Relaxed structures: Cu(111) on Ta2O5(111) (B-type pentoxide structure)

The metal film is strained to fit the substrate, and the learned potential PET-MAD placed it. DFT then relaxed the substrate's upper half and the film's two nearest planes, with the rest of the film rigid.

The substrate's slab alone (60 O and 24 Ta atoms), relaxed in r2SCAN+rVV10:
84
Lattice="6.8346 0 0 -0.9056 14.6507 0 0 0 28.1959" pbc="T T F"
O 2.643 1.044 5.5
O 2.19 8.37 5.5
O 0.061 6.979 5.936
O -0.392 14.304 5.936
O 2.413 4.797 5.952
O 1.961 12.122 5.952
O 0.587 2.85 6.247
O 0.134 10.175 6.247
Ta 2.49 2.67 6.421
O 4.475 2.781 6.409
Ta 2.071 6.576 6.381
Ta 2.038 9.995 6.421
O 4.022 10.106 6.409
Ta 1.618 13.901 6.381
O 3.934 6.971 7.013
O 3.481 14.296 7.013
O 5.806 4.953 7.202
O 5.353 12.278 7.202
Ta 5.79 6.835 7.433
Ta 5.337 14.161 7.433
Ta 5.96 3.128 7.468
Ta 5.508 10.454 7.468
O 1.188 6.394 7.989
O 0.735 13.72 7.989
O 2.382 2.05 8.139
O 1.929 9.376 8.139
O 6.637 1.28 8.318
O 6.184 8.605 8.318
O 0.588 3.772 9.036
O 0.135 11.097 9.036
O 4.845 3.111 9.109
O 4.392 10.436 9.109
O 5.779 6.126 9.492
O 5.326 13.452 9.492
Ta 1.219 1.891 9.84
O 2.915 5.445 9.83
Ta 1.007 5.528 9.813
Ta 0.767 9.217 9.84
O 2.462 12.77 9.83
Ta 0.554 12.854 9.813
O 1.555 0.135 10.263
O 1.102 7.46 10.263
O 4.431 0.711 10.404
O 3.978 8.037 10.404
O 2.631 2.699 10.835
Ta 4.565 2.664 10.826
Ta 4.35 6.279 10.81
O 2.179 10.024 10.835
Ta 4.113 9.989 10.826
Ta 3.897 13.605 10.811
O 6.557 2.119 11.063
O 6.105 9.444 11.064
O 0.639 5.052 11.564
O 0.187 12.377 11.563
O 4.915 4.397 11.654
O 4.463 11.722 11.654
O 5.677 6.859 12.309
O 5.225 14.184 12.307
O 3.088 6.139 12.487
O 2.637 13.459 12.487
O 4.501 1.792 12.821
O 4.048 9.117 12.823
O 1.654 1.274 13.113
O 1.201 8.606 13.121
Ta 6.525 1.283 13.228
Ta 6.376 5.017 13.223
Ta 6.072 8.609 13.23
Ta 5.923 12.343 13.223
O 6.57 3.218 13.562
O 6.114 10.543 13.563
Ta 3.126 1.74 14.073
Ta 2.675 9.07 14.079
Ta 2.98 5.639 14.208
Ta 2.527 12.961 14.209
O 1.001 5.571 14.256
O 0.55 12.894 14.254
O 4.851 5.323 14.394
O 4.403 12.654 14.393
O 2.883 3.526 14.565
O 2.438 10.855 14.581
O 6.245 0.812 14.873
O 5.793 8.136 14.876
O 3.372 0.1 15.027
O 2.922 7.429 15.026

The substrate's slab alone (60 O and 24 Ta atoms), relaxed in r2SCAN+rVV10:
84
Lattice="6.8346 0 0 -0.9056 14.6507 0 0 0 28.1959" pbc="T T F"
O 2.643 1.044 5.5
O 2.19 8.37 5.5
O 0.061 6.979 5.936
O -0.392 14.304 5.936
O 2.413 4.797 5.952
O 1.961 12.122 5.952
O 0.587 2.85 6.247
O 0.134 10.175 6.247
Ta 2.49 2.67 6.421
O 4.475 2.781 6.409
Ta 2.071 6.576 6.381
Ta 2.038 9.995 6.421
O 4.022 10.106 6.409
Ta 1.618 13.901 6.381
O 3.934 6.971 7.013
O 3.481 14.296 7.013
O 5.806 4.953 7.202
O 5.353 12.278 7.202
Ta 5.79 6.835 7.433
Ta 5.337 14.161 7.433
Ta 5.96 3.128 7.468
Ta 5.508 10.454 7.468
O 1.188 6.394 7.989
O 0.735 13.72 7.989
O 2.382 2.05 8.139
O 1.929 9.376 8.139
O 6.637 1.28 8.318
O 6.184 8.605 8.318
O 0.588 3.772 9.036
O 0.135 11.097 9.036
O 4.845 3.111 9.109
O 4.392 10.436 9.109
O 5.779 6.126 9.492
O 5.326 13.452 9.492
Ta 1.219 1.891 9.84
O 2.915 5.445 9.83
Ta 1.007 5.528 9.813
Ta 0.767 9.217 9.84
O 2.462 12.77 9.83
Ta 0.554 12.854 9.813
O 1.555 0.135 10.263
O 1.102 7.46 10.263
O 4.431 0.711 10.404
O 3.978 8.037 10.404
O 2.602 2.733 10.811
Ta 4.529 2.683 10.839
Ta 4.335 6.288 10.827
Ta 4.076 10.008 10.839
O 2.149 10.059 10.811
Ta 3.883 13.613 10.827
O 6.577 2.06 11.168
O 6.124 9.385 11.168
O 4.949 4.407 11.632
O 0.685 5.067 11.561
O 4.496 11.733 11.632
O 0.232 12.392 11.561
O 5.734 6.898 12.345
O 5.281 14.223 12.345
O 3.158 6.123 12.532
O 2.706 13.448 12.532
O 4.341 1.796 12.663
O 3.889 9.121 12.663
Ta 6.573 1.354 13.222
Ta 6.421 5.06 13.211
Ta 6.12 8.679 13.222
Ta 5.968 12.386 13.211
O 6.568 3.235 13.466
O 6.115 10.56 13.466
O 1.595 1.213 13.639
O 1.142 8.538 13.639
Ta 3.052 5.515 14.249
Ta 2.599 12.84 14.249
Ta 3.457 1.607 14.268
O 1.064 5.409 14.27
Ta 3.004 8.933 14.268
O 0.611 12.735 14.27
O 4.954 5.336 14.426
O 4.502 12.662 14.426
O 5.471 1.205 14.716
O 3.12 3.386 14.707
O 5.019 8.53 14.716
O 2.668 10.711 14.707
O 2.893 7.147 15.161
O 2.441 14.473 15.161

The strained film alone (68 Cu atoms), relaxed in r2SCAN+rVV10:
68
Lattice="6.8346 0 0 -0.9056 14.6507 0 0 0 28.1959" pbc="T T F"
Cu 5.189 0.306 17.299
Cu 2.723 1.167 17.299
Cu 0.258 2.029 17.299
Cu 4.627 2.891 17.299
Cu 2.161 3.753 17.299
Cu 6.531 4.615 17.299
Cu 4.065 5.476 17.299
Cu 1.6 6.338 17.299
Cu 5.969 7.2 17.299
Cu 3.503 8.062 17.299
Cu 1.038 8.924 17.299
Cu 5.407 9.786 17.299
Cu 2.941 10.647 17.299
Cu 0.476 11.509 17.299
Cu 4.845 12.371 17.299
Cu 2.379 13.233 17.299
Cu -0.086 14.095 17.299
Cu 6.669 0.584 19.28
Cu 4.204 1.446 19.28
Cu 1.738 2.308 19.28
Cu 6.107 3.17 19.28
Cu 3.642 4.031 19.28
Cu 1.176 4.893 19.28
Cu 5.545 5.755 19.28
Cu 3.08 6.617 19.28
Cu 0.614 7.479 19.28
Cu 4.984 8.34 19.28
Cu 2.518 9.202 19.28
Cu 0.053 10.064 19.28
Cu 4.422 10.926 19.28
Cu 1.956 11.788 19.28
Cu -0.509 12.649 19.28
Cu 3.86 13.511 19.28
Cu 1.394 14.373 19.28
Cu 3.779 0.002 21.282
Cu 1.314 0.864 21.282
Cu 5.683 1.725 21.282
Cu 3.217 2.587 21.282
Cu 0.752 3.449 21.282
Cu 5.121 4.311 21.282
Cu 2.656 5.173 21.282
Cu 0.19 6.035 21.282
Cu 4.559 6.896 21.282
Cu 2.094 7.758 21.282
Cu -0.372 8.62 21.282
Cu 3.997 9.482 21.282
Cu 1.532 10.344 21.282
Cu 5.901 11.205 21.282
Cu 3.436 12.067 21.282
Cu 0.97 12.929 21.282
Cu 5.339 13.791 21.282
Cu 5.236 0.289 23.338
Cu 2.77 1.151 23.338
Cu 0.305 2.013 23.338
Cu 4.674 2.875 23.338
Cu 2.208 3.736 23.338
Cu -0.257 4.598 23.338
Cu 4.112 5.46 23.338
Cu 1.647 6.322 23.338
Cu 6.016 7.184 23.338
Cu 3.55 8.045 23.338
Cu 1.085 8.907 23.338
Cu 5.454 9.769 23.338
Cu 2.988 10.631 23.338
Cu 0.523 11.493 23.338
Cu 4.892 12.354 23.338
Cu 2.426 13.216 23.338
Cu -0.039 14.078 23.338
